Relaxed crystal structures

MgMn6O12 (Cc), relaxed in r2SCAN:
{"group": "Cc", "cell": {"a": 9.699, "b": 5.631, "c": 14.185, "beta": 93.85}, "sites": [["Mg", "4a", 0.0011, 0.1259, 0.0004], ["Mn", "4a", 0.0164, 0.1241, 0.3042], ["Mn", "4a", 0.0194, 0.3735, 0.8018], ["Mn", "4a", 0.2329, 0.3746, 0.4714], ["Mn", "4a", 0.2683, 0.1252, 0.9736], ["Mn", "4a", 0.2693, 0.123, 0.6551], ["Mn", "4a", 0.2673, 0.3729, 0.1554], ["O", "4a", 0.1056, 0.3754, 0.3723], ["O", "4a", 0.107, 0.1252, 0.8778], ["O", "4a", 0.1543, 0.112, 0.5352], ["O", "4a", 0.154, 0.363, 0.0354], ["O", "4a", 0.1727, 0.1249, 0.2041], ["O", "4a", 0.1741, 0.3752, 0.7041], ["O", "4a", 0.3539, 0.1399, 0.4289], ["O", "4a", 0.3536, 0.3755, 0.5882], ["O", "4a", 0.3543, 0.3902, 0.9287], ["O", "4a", 0.3637, 0.1252, 0.0907], ["O", "4a", 0.4112, 0.1248, 0.7486], ["O", "4a", 0.4134, 0.3754, 0.2475]]}

BaMn6O12 (C2/m), relaxed in r2SCAN:
{"group": "C2/m", "cell": {"a": 13.804, "b": 8.56, "c": 9.696, "beta": 133.29}, "sites": [["Ba", "4g", 0, 0.2182, 0], ["Mn", "4i", 0.1593, 0, 0.8116], ["Mn", "4i", 0.3508, 0, 0.5142], ["Mn", "8j", 0.1456, 0.1642, 0.4735], ["Mn", "8j", 0.1674, 0.3351, 0.8188], ["O", "4i", 0.1462, 0, 0.5952], ["O", "4i", 0.1438, 0, 0.3371], ["O", "4i", 0.2054, 0, 0.0735], ["O", "4i", 0.4515, 0, 0.2824], ["O", "8j", 0.0413, 0.1736, 0.7243], ["O", "8j", 0.1558, 0.327, 0.6136], ["O", "8j", 0.1625, 0.3353, 0.3607], ["O", "8j", 0.207, 0.3374, 0.0528]]}

RbMn6O12 (P-1), relaxed in r2SCAN:
{"group": "P-1", "cell": {"a": 7.152, "b": 8.165, "c": 8.163, "alpha": 116.89, "beta": 95.57, "gamma": 96.37}, "sites": [["Rb", "2i", 0.0009, 0.2972, 0.2977], ["Mn", "2i", 0.1868, 0.2766, 0.7857], ["Mn", "2i", 0.1818, 0.6067, 0.1222], ["Mn", "2i", 0.1824, 0.9388, 0.4551], ["Mn", "2i", 0.4808, 0.988, 0.1702], ["Mn", "2i", 0.4839, 0.6578, 0.8401], ["Mn", "2i", 0.4887, 0.324, 0.5063], ["O", "2i", 0.0473, 0.0226, 0.6583], ["O", "2i", 0.0475, 0.3573, 0.9929], ["O", "2i", 0.0648, 0.6871, 0.3349], ["O", "2i", 0.2917, 0.5329, 0.9042], ["O", "2i", 0.295, 0.1924, 0.5648], ["O", "2i", 0.295, 0.8606, 0.238], ["O", "2i", 0.3585, 0.5326, 0.5806], ["O", "2i", 0.3607, 0.8706, 0.917], ["O", "2i", 0.3641, 0.2065, 0.2547], ["O", "2i", 0.3777, 0.8777, 0.5838], ["O", "2i", 0.3802, 0.5429, 0.2466], ["O", "2i", 0.3858, 0.2095, 0.9198]]}

Dy6NpO12 (R-3), relaxed in r2SCAN:
{"group": "R-3", "cell": {"a": 9.899, "c": 9.36}, "sites": [["Dy", "18f", 0.0388, 0.2521, 0.6414], ["Np", "3a", 0, 0, 0], ["O", "18f", 0.0314, 0.2211, 0.3986], ["O", "18f", 0.0375, 0.1956, 0.8872]]}

KMn6O12 (I4/m), relaxed in r2SCAN:
{"group": "I4/m", "cell": {"a": 9.816, "c": 8.532}, "sites": [["K", "4e", 0, 0, 0.2085], ["Mn", "8h", 0.1641, 0.3489, 0], ["Mn", "16i", 0.1505, 0.6681, 0.1658], ["O", "8h", 0.1488, 0.7974, 0], ["O", "8h", 0.1603, 0.5452, 0], ["O", "16i", 0.0416, 0.3338, 0.1694], ["O", "16i", 0.1568, 0.7962, 0.3341]]}

Mn6O11(OH) (Cc), relaxed in r2SCAN:
{"group": "Cc", "cell": {"a": 9.052, "b": 5.726, "c": 13.736, "beta": 93.23}, "sites": [["Mn", "4a", 0.0006, 0.1194, -0.0003], ["Mn", "4a", 0, 0.3696, 0.5], ["Mn", "4a", 0.0223, 0.1239, 0.3142], ["Mn", "4a", 0.0266, 0.3751, 0.8091], ["Mn", "4a", 0.2631, 0.3743, 0.1547], ["Mn", "4a", 0.2668, 0.1249, 0.6565], ["O", "4a", 0.1034, 0.3739, 0.0568], ["O", "4a", 0.1085, 0.1243, 0.5557], ["O", "4a", 0.1151, 0.1232, 0.8873], ["O", "4a", 0.1148, 0.3729, 0.3869], ["O", "4a", 0.1733, 0.1235, 0.2203], ["O", "4a", 0.1753, 0.3742, 0.7165], ["O", "4a", 0.3584, 0.1282, 0.0915], ["O", "4a", 0.3557, 0.3776, 0.5921], ["O", "4a", 0.3941, 0.1254, 0.432], ["O", "4a", 0.4057, 0.3752, 0.9275], ["O", "4a", 0.4198, 0.3774, 0.2533], ["O", "4a", 0.4211, 0.1286, 0.7532], ["H", "4a", 0.2862, 0.1268, 0.4289]]}

LiMn6O12 (P1), relaxed in r2SCAN:
{"group": "P1", "cell": {"a": 6.474, "b": 6.498, "c": 14.949, "alpha": 83, "beta": 83.53, "gamma": 82.24}, "sites": [["Li", "1a", 0.0113, 0.0019, 0.0002], ["Li", "1a", -0.0046, 0.9971, 0.6637], ["Li", "1a", 0.3443, 0.6627, 0.3222], ["Mn", "1a", 0.0836, 0.4138, 0.2457], ["Mn", "1a", 0.0851, 0.418, 0.5818], ["Mn", "1a", 0.1001, 0.4239, 0.9123], ["Mn", "1a", 0.2353, 0.2348, 0.415], ["Mn", "1a", 0.259, 0.253, 0.7475], ["Mn", "1a", 0.2704, 0.2589, 0.0805], ["Mn", "1a", 0.4144, 0.0833, 0.5814], ["Mn", "1a", 0.4312, 0.093, 0.2463], ["Mn", "1a", 0.4367, 0.0916, 0.9118], ["Mn", "1a", 0.5892, 0.91, 0.0787], ["Mn", "1a", 0.5768, 0.9073, 0.748], ["Mn", "1a", 0.581, 0.9159, 0.4148], ["Mn", "1a", 0.7383, 0.7382, 0.5815], ["Mn", "1a", 0.7534, 0.7431, 0.9129], ["Mn", "1a", 0.7648, 0.7615, 0.2464], ["Mn", "1a", 0.9052, 0.5719, 0.4166], ["Mn", "1a", 0.912, 0.5733, 0.7481], ["Mn", "1a", 0.9189, 0.5775, 0.0785], ["O", "1a", 0.0076, 0.6833, 0.6285], ["O", "1a", 0.0229, 0.688, 0.9561], ["O", "1a", 0.0258, 0.6735, 0.298], ["O", "1a", 0.141, 0.142, 0.5505], ["O", "1a", 0.1636, 0.1539, 0.1976], ["O", "1a", 0.1622, 0.1562, 0.8701], ["O", "1a", 0.1715, 0.5109, 0.4621], ["O", "1a", 0.1849, 0.5197, 0.1251], ["O", "1a", 0.185, 0.5182, 0.7898], ["O", "1a", 0.324, 0.9956, 0.0308], ["O", "1a", 0.3109, 0.9841, 0.7041], ["O", "1a", 0.3242, 0.9699, 0.3635], ["O", "1a", 0.3469, 0.3594, 0.2888], ["O", "1a", 0.3523, 0.349, 0.6274], ["O", "1a", 0.3664, 0.3573, 0.9559], ["O", "1a", 0.4757, 0.8162, 0.5381], ["O", "1a", 0.4871, 0.8194, 0.8689], ["O", "1a", 0.4926, 0.8231, 0.2084], ["O", "1a", 0.5034, 0.1769, 0.4626], ["O", "1a", 0.5261, 0.1908, 0.1267], ["O", "1a", 0.525, 0.1787, 0.789], ["O", "1a", 0.6414, 0.648, 0.3762], ["O", "1a", 0.6442, 0.6408, 0.7048], ["O", "1a", 0.6601, 0.6374, 0.0282], ["O", "1a", 0.6865, 0.0252, 0.2988], ["O", "1a", 0.6851, 0.004, 0.6283], ["O", "1a", 0.7001, 0.0152, 0.9516], ["O", "1a", 0.8147, 0.4742, 0.5393], ["O", "1a", 0.8241, 0.4883, 0.1965], ["O", "1a", 0.8272, 0.4794, 0.8683], ["O", "1a", 0.8429, 0.8384, 0.4644], ["O", "1a", 0.8502, 0.8432, 0.7875], ["O", "1a", 0.8633, 0.8517, 0.1098], ["O", "1a", 0.9752, 0.3132, 0.3667], ["O", "1a", 0.9879, 0.3093, 0.7031], ["O", "1a", 1.0026, 0.3128, 0.0299]]}
